Relaxed crystal structures

Y2PtIn8 (P4/mmm), relaxed in r2SCAN:
{"group": "P4/mmm", "cell": {"a": 4.665, "c": 12.025}, "sites": [["Y", "2g", 0, 0, 0.3119], ["Pt", "1a", 0, 0, 0], ["In", "2e", 0, 0.5, 0.5], ["In", "2h", 0.5, 0.5, 0.3086], ["In", "4i", 0, 0.5, 0.1261]]}

In8PbSn2 (I4/mmm), relaxed in r2SCAN:
{"group": "I4/mmm", "cell": {"a": 3.482, "c": 48.983}, "sites": [["Pb", "2a", 0, 0, 0], ["In", "4e", 0, 0, 0.0927], ["Sn", "4e", 0, 0, 0.1824], ["In", "4e", 0, 0, 0.2727], ["In", "4e", 0, 0, 0.3625], ["In", "4e", 0, 0, 0.4517]]}

In8PbSn2 (I4/mmm), relaxed in PBEsol:
{"group": "I4/mmm", "cell": {"a": 3.397, "c": 50.038}, "sites": [["Pb", "2a", 0, 0, 0], ["In", "4e", 0, 0, 0.0929], ["Sn", "4e", 0, 0, 0.1822], ["In", "4e", 0, 0, 0.2726], ["In", "4e", 0, 0, 0.3623], ["In", "4e", 0, 0, 0.4518]]}

In8Pb2Bi (C2/m), relaxed in r2SCAN:
{"group": "C2/m", "cell": {"a": 10.326, "b": 4.958, "c": 12.733, "beta": 108.6}, "sites": [["Bi", "2a", 0, 0, 0], ["In", "4i", 0.7241, 0, 0.0874], ["In", "4i", 0.4507, 0, 0.1853], ["In", "4i", 0.1729, 0, 0.2702], ["Pb", "4i", 0.8988, 0, 0.3599], ["In", "4i", 0.6348, 0, 0.4566]]}

In8Pb2Sn (C2/m), relaxed in r2SCAN:
{"group": "C2/m", "cell": {"a": 10.143, "b": 4.992, "c": 12.564, "beta": 108.6}, "sites": [["Sn", "2a", 0, 0, 0], ["In", "4i", 0.7257, 0, 0.0836], ["In", "4i", 0.4586, 0, 0.1811], ["In", "4i", 0.1805, 0, 0.2638], ["Pb", "4i", 0.9057, 0, 0.3573], ["In", "4i", 0.6394, 0, 0.4576]]}

In8Pb2Sn (P-3m1), relaxed in r2SCAN:
{"group": "P-3m1", "cell": {"a": 3.405, "c": 30.039}, "sites": [["Sn", "1a", 0, 0, 0], ["In", "2d", "1/3", "2/3", 0.0891], ["In", "2d", "2/3", "1/3", 0.1777], ["In", "2d", "1/3", "2/3", 0.2664], ["In", "2c", 0, 0, 0.3557], ["Pb", "2d", "1/3", "2/3", 0.4505]]}

In8Pb2Sn (R-3m), relaxed in r2SCAN:
{"group": "R-3m", "cell": {"a": 3.42, "c": 89.484}, "sites": [["Sn", "3a", 0, 0, 0], ["In", "6c", 0, 0, 0.0887], ["Pb", "6c", 0, 0, 0.1836], ["In", "6c", 0, 0, 0.2739], ["In", "6c", 0, 0, 0.363], ["In", "6c", 0, 0, 0.4518]]}

In8GaPb2 (C2/m), relaxed in r2SCAN:
{"group": "C2/m", "cell": {"a": 11.447, "b": 4.447, "c": 11.625, "beta": 95.99}, "sites": [["Ga", "2a", 0, 0, 0], ["In", "4i", 0.7692, 0, 0.0924], ["In", "4i", 0.4984, 0, 0.1634], ["In", "4i", 0.2066, 0, 0.2651], ["Pb", "4i", 0.9286, 0, 0.36], ["In", "4i", 0.6475, 0, 0.4498]]}

TlIn8Pb2 (C2/m), relaxed in r2SCAN:
{"group": "C2/m", "cell": {"a": 10.784, "b": 4.749, "c": 12.336, "beta": 105.37}, "sites": [["Tl", "2a", 0, 0, 0], ["In", "4i", 0.7277, 0, 0.0909], ["In", "4i", 0.4558, 0, 0.1802], ["In", "4i", 0.1858, 0, 0.2712], ["Pb", "4i", 0.9137, 0, 0.3616], ["In", "4i", 0.6422, 0, 0.4527]]}

Mo2CuIn8 (P4/mmm), relaxed in r2SCAN:
{"group": "P4/mmm", "cell": {"a": 6.518, "c": 6.101}, "sites": [["Mo", "1a", 0, 0, 0], ["Mo", "1d", 0.5, 0.5, 0.5], ["Cu", "1b", 0, 0, 0.5], ["In", "8r", 0.2546, 0.2546, 0.2461]]}

Mo2In8Ga (P4/mmm), relaxed in r2SCAN:
{"group": "P4/mmm", "cell": {"a": 6.649, "c": 6.038}, "sites": [["Mo", "1a", 0, 0, 0], ["Mo", "1d", 0.5, 0.5, 0.5], ["Ga", "1b", 0, 0, 0.5], ["In", "8r", 0.2593, 0.2593, 0.2428]]}

Tc2CuIn8 (P4/mmm), relaxed in r2SCAN:
{"group": "P4/mmm", "cell": {"a": 6.441, "c": 6.036}, "sites": [["Tc", "1a", 0, 0, 0], ["Tc", "1d", 0.5, 0.5, 0.5], ["Cu", "1b", 0, 0, 0.5], ["In", "8r", 0.2543, 0.2543, 0.247]]}

Tc2CuIn8 (P4/mmm), relaxed in PBEsol:
{"group": "P4/mmm", "cell": {"a": 6.401, "c": 5.983}, "sites": [["Tc", "1a", 0, 0, 0], ["Tc", "1d", 0.5, 0.5, 0.5], ["Cu", "1b", 0, 0, 0.5], ["In", "8r", 0.2545, 0.2545, 0.2465]]}

TlIn8Pb2 (I4/mmm), relaxed in r2SCAN:
{"group": "I4/mmm", "cell": {"a": 3.339, "c": 54.725}, "sites": [["Tl", "2a", 0, 0, 0], ["In", "4e", 0, 0, 0.09], ["Pb", "4e", 0, 0, 0.1809], ["In", "4e", 0, 0, 0.272], ["In", "4e", 0, 0, 0.3664], ["In", "4e", 0, 0, 0.4527]]}

In8Pb2Sn (I4/mmm), relaxed in r2SCAN:
{"group": "I4/mmm", "cell": {"a": 3.497, "c": 49.209}, "sites": [["Sn", "2a", 0, 0, 0], ["In", "4e", 0, 0, 0.0886], ["Pb", "4e", 0, 0, 0.1799], ["In", "4e", 0, 0, 0.2721], ["In", "4e", 0, 0, 0.3676], ["In", "4e", 0, 0, 0.4557]]}

TlIn8Pb2 (I4/mmm), relaxed in r2SCAN:
{"group": "I4/mmm", "cell": {"a": 3.475, "c": 50.38}, "sites": [["Tl", "2a", 0, 0, 0], ["In", "4e", 0, 0, 0.0907], ["Pb", "4e", 0, 0, 0.181], ["In", "4e", 0, 0, 0.2718], ["In", "4e", 0, 0, 0.3662], ["In", "4e", 0, 0, 0.4523]]}

MgIn8Pb2 (I4/mmm), relaxed in PBEsol:
{"group": "I4/mmm", "cell": {"a": 3.32, "c": 51.787}, "sites": [["Mg", "2a", 0, 0, 0], ["In", "4e", 0, 0, 0.085], ["Pb", "4e", 0, 0, 0.1786], ["In", "4e", 0, 0, 0.2727], ["In", "4e", 0, 0, 0.3697], ["In", "4e", 0, 0, 0.4597]]}

Hf2In8C (R-3m), relaxed in r2SCAN:
{"group": "R-3m", "cell": {"a": 3.31, "c": 80.089}, "sites": [["C", "3a", 0, 0, 0], ["Hf", "6c", 0, 0, 0.3486], ["In", "6c", 0, 0, 0.0789], ["In", "6c", 0, 0, 0.184], ["In", "6c", 0, 0, 0.2872], ["In", "6c", 0, 0, 0.4475]]}
